Relaxed surfaces of Mg17Sb4Te11 (Imm2)

Miller indices refer to the conventional cell with roughly a = 13.8 Å, b = 22.9 Å, c = 6.5 Å. A slab's termination, or an adsorbate's site, needn't be the most stable one. Unless it was free, the lattice is the bulk crystal's, which may come from another functional.

A (010) slab (17 Mg, 4 Sb and 11 Te atoms), relaxed in r2SCAN+rVV10:
32
Lattice="6.565 0 0 0 13.7379 0 0 0 23.5461" pbc="T T F"
Te 1.85 4.664 6.983
Te 1.85 9.073 6.983
Te 1.482 0 7.234
Mg 0.317 2.558 7.639
Mg 0.317 11.18 7.639
Mg 0.447 6.869 7.73
Mg 3.264 0 9.38
Mg 3.233 4.6 9.406
Mg 3.233 9.138 9.406
Mg 6.349 0 9.494
Sb 4.841 2.325 9.451
Te 4.904 6.869 9.494
Sb 4.841 11.413 9.451
Te 1.537 0 11.773
Mg 6.388 2.567 11.773
Te 1.677 4.654 11.773
Mg 6.527 6.869 11.773
Te 1.677 9.084 11.773
Mg 6.388 11.171 11.773
Mg 6.349 0 14.052
Sb 4.841 2.325 14.095
Mg 3.233 4.6 14.14
Te 4.904 6.869 14.052
Mg 3.233 9.138 14.14
Sb 4.841 11.413 14.095
Mg 3.264 0 14.166
Mg 0.447 6.869 15.816
Mg 0.317 2.558 15.907
Mg 0.317 11.18 15.907
Te 1.482 0 16.312
Te 1.85 4.664 16.563
Te 1.85 9.073 16.563

A (100) slab (34 Mg, 8 Sb and 22 Te atoms), relaxed in r2SCAN+rVV10:
64
Lattice="6.565 0 0 0 22.923 0 0 0 26.2762" pbc="T T F"
Sb 5.071 2.43 7.228
Te 4.847 7.051 7.242
Te 4.847 15.872 7.242
Sb 5.071 20.493 7.228
Te 4.89 11.462 7.305
Mg 6.274 0 7.426
Mg 6.279 4.83 7.747
Mg 6.279 18.093 7.747
Mg 6.238 9.241 8.052
Mg 6.238 13.682 8.052
Mg 3.511 2.368 9.55
Mg 3.511 20.555 9.55
Mg 0.002 2.299 9.611
Mg 3.478 6.933 9.636
Mg 3.416 11.462 9.647
Mg 3.478 15.99 9.636
Mg 0.002 20.624 9.611
Te 1.746 0 9.667
Te 1.73 4.632 9.745
Te 1.73 18.291 9.745
Te 1.784 9.166 9.803
Te 1.784 13.757 9.803
Sb 5.031 2.329 11.918
Te 5.066 6.915 11.943
Te 5.071 11.462 11.934
Te 5.066 16.008 11.943
Sb 5.031 20.594 11.918
Mg 0.058 4.604 12.14
Mg 0.146 9.193 12.106
Mg 0.146 13.73 12.106
Mg 0.058 18.319 12.14
Mg 6.554 0 12.205
Mg 3.341 6.857 14.136
Mg 3.272 11.462 14.071
Mg 3.341 16.066 14.136
Mg 3.428 2.268 14.171
Mg 3.428 20.655 14.171
Te 1.789 0 14.342
Te 1.783 4.547 14.333
Te 1.783 18.376 14.333
Sb 1.749 9.132 14.358
Sb 1.749 13.791 14.358
Te 5.067 2.296 16.474
Te 5.013 6.829 16.532
Te 5.013 16.094 16.532
Te 5.067 20.627 16.474
Mg 0.133 0 16.629
Mg 0.195 4.528 16.64
Te 5.028 11.462 16.609
Mg 0.195 18.395 16.64
Mg 0.229 9.094 16.727
Mg 3.285 9.163 16.665
Mg 0.229 13.829 16.727
Mg 3.285 13.76 16.665
Mg 2.955 2.22 18.224
Mg 2.955 20.703 18.224
Mg 2.997 6.632 18.53
Mg 2.997 16.291 18.53
Mg 2.992 11.462 18.85
Te 1.608 0 18.971
Te 1.565 4.411 19.034
Sb 1.788 9.031 19.048
Sb 1.788 13.892 19.048
Te 1.565 18.512 19.034

A (352) slab (85 Mg, 20 Sb and 55 Te atoms), relaxed in r2SCAN+rVV10 with the first 32 atoms held:
160
Lattice="13.7595 0 0 4.7416 32.5804 0 0 0 23.8311" pbc="T T F"
Mg 11.879 29.041 11.772
Mg 1.209 8.216 11.881
Mg 11.844 9.439 11.9
Te 3.523 9.902 11.947
Mg 7.336 15.968 11.871
Te 8.16 22.921 11.94
Mg 15.046 27.76 11.89
Te 17.379 29.441 11.931
Mg 8.839 0.728 12.01
Te 0.48 1.253 11.999
Mg 2.756 2.899 12.004
Te 8.106 3.441 11.997
Mg 10.37 5.072 12.036
Sb 1.962 5.572 12.008
Mg 4.385 6.962 12.028
Te 9.634 7.756 12.029
Mg 5.907 11.619 11.988
Te 11.207 12.151 11.973
Mg 13.505 13.765 12
Sb 5.108 14.298 11.956
Te 12.737 16.469 12.008
Mg 15.045 18.094 11.997
Te 6.602 18.653 12.003
Mg 8.96 20.126 12.023
Mg 16.591 22.443 12.014
Sb 15.876 25.137 11.97
Mg 4.452 26.655 11.995
Sb 9.695 27.313 11.993
Mg 5.973 31.154 11.997
Te 11.267 31.743 11.997
Te 14.335 20.795 12.059
Mg 10.44 24.619 12.058
Sb 0.332 1.203 7.11
Sb 14.272 20.754 7.098
Te 1.799 5.356 7.188
Te 9.514 7.83 7.224
Sb 3.52 9.881 7.218
Te 4.912 14.406 7.187
Te 12.564 16.434 7.241
Te 6.371 18.579 7.192
Te 9.492 27.591 7.178
Te 17.205 29.456 7.156
Te 7.923 3.408 7.255
Mg 13.336 3.748 7.256
Te 11.009 12.154 7.291
Sb 8.133 22.885 7.259
Mg 13.501 23.282 7.282
Te 15.75 24.935 7.255
Te 11.121 31.751 7.287
Mg 3.876 7.184 7.703
Mg 5.422 11.812 7.665
Mg 8.524 20.129 7.743
Mg 9.775 24.985 7.755
Mg 2.494 2.703 7.913
Mg 6.953 16.036 7.922
Mg 14.568 18.128 7.896
Mg 16.419 22.242 7.918
Mg 5.433 31.163 7.86
Mg 8.396 0.835 8.012
Mg 9.712 5.266 8.022
Mg 11.475 9.567 7.984
Mg 13.03 13.867 7.975
Mg 17.6 26.932 8.045
Mg 11.576 29.157 7.974
Mg 1.861 10.523 9.348
Mg 5.006 9.285 9.515
Mg 9.673 22.279 9.512
Mg 6.642 23.511 9.519
Te 11.967 24.078 9.484
Mg 15.802 30.042 9.483
Mg 12.809 1.586 9.619
Te 11.897 4.406 9.578
Sb 5.816 6.63 9.638
Mg 8.165 8.193 9.623
Te 7.346 10.984 9.62
Mg 3.615 14.828 9.618
Mg 11.262 16.996 9.635
Mg 5.16 19.091 9.638
Mg 12.938 20.996 9.625
Sb 13.605 28.337 9.618
Mg 6.617 3.968 9.654
Mg 14.252 6.085 9.651
Sb 13.456 8.776 9.672
Mg 9.695 12.679 9.655
Te 15.045 13.231 9.731
Te 8.959 15.362 9.685
Te 2.796 17.534 9.704
Sb 10.472 19.658 9.707
Mg 14.376 25.643 9.67
Te 5.933 26.235 9.662
Mg 8.24 27.896 9.652
Te 7.408 30.597 9.68
Mg 9.769 32.17 9.668
Te 10.41 0.165 9.758
Te 4.372 2.303 9.807
Te 4.474 21.806 9.848
Mg 3.47 14.944 14.118
Te 7.601 30.6 14.149
Mg 12.606 1.773 14.221
Te 4.295 2.343 14.249
Te 11.947 4.5 14.23
Te 13.511 8.837 14.242
Sb 7.527 11.016 14.175
Mg 6.622 13.664 14.197
Te 4.42 21.89 14.227
Sb 12.076 24.036 14.212
Mg 11.333 26.72 14.191
Sb 10.347 0.155 14.345
Sb 15.063 13.172 14.306
Te 8.898 15.396 14.27
Mg 11.27 17.114 14.343
Te 2.831 17.629 14.265
Te 5.901 26.264 14.344
Mg 8.181 27.873 14.282
Te 13.617 28.435 14.266
Mg 6.584 3.993 14.395
Mg 14.271 6.034 14.385
Te 5.82 6.717 14.396
Mg 8.14 8.307 14.392
Mg 9.802 12.635 14.373
Te 10.425 19.762 14.368
Mg 12.776 21.331 14.386
Mg 6.654 23.544 14.44
Mg 14.47 25.482 14.416
Mg 16.063 30.096 14.415
Mg 2.101 10.474 14.494
Mg 5.239 19.157 14.531
Mg 9.934 32.205 14.541
Mg 2.372 3.12 16.015
Mg 9.955 5.205 16.011
Mg 11.47 9.653 16.007
Mg 13.038 13.996 15.976
Mg 14.608 18.283 16.042
Mg 8.227 0.843 16.08
Mg 3.764 7.427 16.113
Mg 16.247 22.561 16.063
Mg 10.129 24.483 16.114
Mg 17.648 26.986 16.118
Mg 5.763 31.118 16.063
Mg 5.691 11.232 16.182
Mg 7.1 16.503 16.187
Mg 8.345 20.321 16.198
Mg 11.644 29.499 16.226
Mg 2.854 12.652 16.503
Te 9.872 27.301 16.502
Te 0.38 1.238 16.605
Te 5.194 14.197 16.559
Mg 16.545 32.205 16.62
Te 7.97 3.538 16.718
Te 9.609 7.822 16.692
Te 12.57 16.575 16.711
Te 14.199 20.879 16.722
Te 1.796 5.647 16.804
Te 11.108 12.221 16.762
Te 7.991 23.019 16.775
Te 15.769 25.157 16.82
Sb 17.374 29.622 16.882
Sb 3.373 10.015 16.998
Sb 6.259 18.836 17.072
Sb 10.951 31.912 17.07

A (121) slab (34 Mg, 8 Sb and 22 Te atoms), relaxed in r2SCAN+rVV10 with the first 25 atoms held:
64
Lattice="13.7595 0 0 -5.292 14.2766 0 0 0 24.5265" pbc="T T F"
Mg -4.06 11.186 10.324
Te 1.233 11.767 10.419
Mg 3.547 13.31 10.685
Te -4.812 13.83 10.759
Mg 2.756 1.176 11.029
Te 8.106 1.712 11.111
Mg 10.37 3.316 11.413
Sb 1.962 3.813 11.465
Mg 4.385 5.182 11.709
Te 9.634 5.965 11.839
Mg 1.209 6.443 11.767
Mg -1.916 7.647 11.983
Te 3.523 8.096 12.104
Mg 5.907 9.784 12.422
Te -2.552 10.311 12.493
Mg -0.254 11.901 12.78
Sb 5.108 12.433 12.823
Mg 7.336 14.095 13.009
Te 4.269 0.29 13.225
Mg 6.577 1.897 13.477
Te 11.894 2.447 13.573
Mg 0.493 3.897 13.831
Te 5.867 4.552 13.975
Mg 8.124 6.185 14.196
Te -0.308 6.669 14.201
Te 9.068 6.892 7.015
Mg 6.247 7.18 7.16
Sb 3.901 8.849 7.343
Te -2.789 11.054 7.904
Mg -2.619 8.335 8.134
Te 4.871 13.358 8.228
Mg 5.535 10.764 8.4
Te 4.035 1.049 8.557
Mg -0.788 12.672 8.802
Te 11.582 3.173 8.9
Mg 12.186 0.555 9.206
Sb 5.764 5.209 9.217
Mg 6.147 2.521 9.387
Mg 1.91 9.151 9.411
Mg -0.008 4.591 9.59
Mg 8.176 6.541 9.594
Sb -0.345 7.405 9.609
Mg 4.854 7.746 9.681
Te 7.407 9.444 10.099
Sb 7.372 8.856 14.605
Mg 2.268 8.237 14.666
Sb 1.415 10.915 14.771
Mg 9.622 10.456 14.929
Mg 2.291 0.795 15.048
Mg -0.87 9.566 15.021
Mg 6.5 11.543 15.088
Mg 3.502 12.813 15.098
Te 8.826 13.143 15.32
Mg 9.85 2.675 15.406
Te 7.8 0.993 15.796
Mg 3.782 5.012 15.773
Mg -2.511 6.895 16.132
Te 1.772 3.189 16.179
Te 9.337 5.112 16.484
Mg 5.499 8.849 16.602
Te -2.602 9.427 17.038
Sb 3.248 7.354 17.128
Mg 2.631 10.071 17.087
Te 4.912 11.588 17.404
